Relaxed point defects in Mg2TeSe (R3m)

Each is one defect in a periodic cell, named by the atoms that it adds and removes. Nearby atoms may have rearranged, and its site needn't be the most stable one. Unless it was free, the lattice is the bulk crystal's, which may come from another functional.

One interstitial K atom (KMg32Se16Te16), relaxed in r2SCAN+rVV10 with the lattice free:
65
Lattice="-0.0494 -10.1398 7.1192 -8.806 5.0272 7.1192 -17.7362 -10.2399 7.0979" pbc="T T T"
K -1.732 -0.998 2.222
Mg -4.074 -2.35 4.069
Te -4.397 -4.992 6.049
Te -6.523 -1.309 6.049
Te -8.815 -5.087 6.058
Mg -17.38 -10.032 6.981
Mg -13.211 -10.169 7.109
Mg -8.847 -10.12 7.095
Mg -4.549 -10.14 7.128
Mg -15.414 -6.353 7.109
Mg -11.014 -6.357 7.136
Mg -6.611 -6.308 7.137
Mg -13.189 -2.599 7.095
Mg -8.771 -2.568 7.137
Mg -11.058 1.134 7.128
Se -16.93 -9.772 9.462
Se -13.122 -10.162 9.666
Se -4.74 -10.215 9.726
Se -8.998 -10.047 9.661
Se -11.024 -6.363 9.709
Se -15.364 -6.279 9.666
Se -6.632 -6.341 9.699
Se -13.202 -2.765 9.661
Se -8.809 -2.57 9.699
Se -11.218 1.006 9.726
Mg -6.56 -3.786 10.3
Mg -11.049 -11.488 10.37
Mg -15.28 -11.433 10.409
Mg -6.975 -11.364 10.367
Mg -13.23 -7.636 10.399
Mg -4.457 -7.63 10.442
Mg -17.543 -7.513 10.409
Mg -15.475 -3.821 10.37
Mg -13.331 -0.356 10.367
Mg -8.838 -0.042 10.442
Mg -8.85 -7.554 10.502
Mg -10.969 -3.884 10.502
Te -19.893 -11.483 12.966
Te -17.74 -15.318 13.205
Te -13.256 -15.249 13.162
Te -15.467 -11.474 13.212
Te -11.019 -11.493 13.156
Te -22.138 -7.701 13.205
Te -17.672 -7.654 13.212
Te -13.261 -7.654 13.208
Te -19.836 -3.852 13.162
Te -15.464 -3.793 13.156
Te -8.882 -7.572 13.335
Te -11.001 -3.903 13.335
Mg -17.722 -12.746 14.165
Mg -19.901 -8.972 14.165
Mg -19.948 -16.578 14.261
Mg -21.992 -12.695 14.328
Mg -24.333 -8.983 14.261
Mg -15.469 -8.929 14.254
Se -17.724 -12.733 16.741
Se -19.89 -8.979 16.741
Se -19.949 -16.603 16.828
Se -22.071 -12.741 16.819
Se -24.355 -8.971 16.828
Se -15.441 -8.913 16.859
Mg -19.889 -14.051 17.509
Mg -22.115 -10.195 17.509
Mg -17.705 -10.22 17.504
Te -24.118 -13.923 20.123
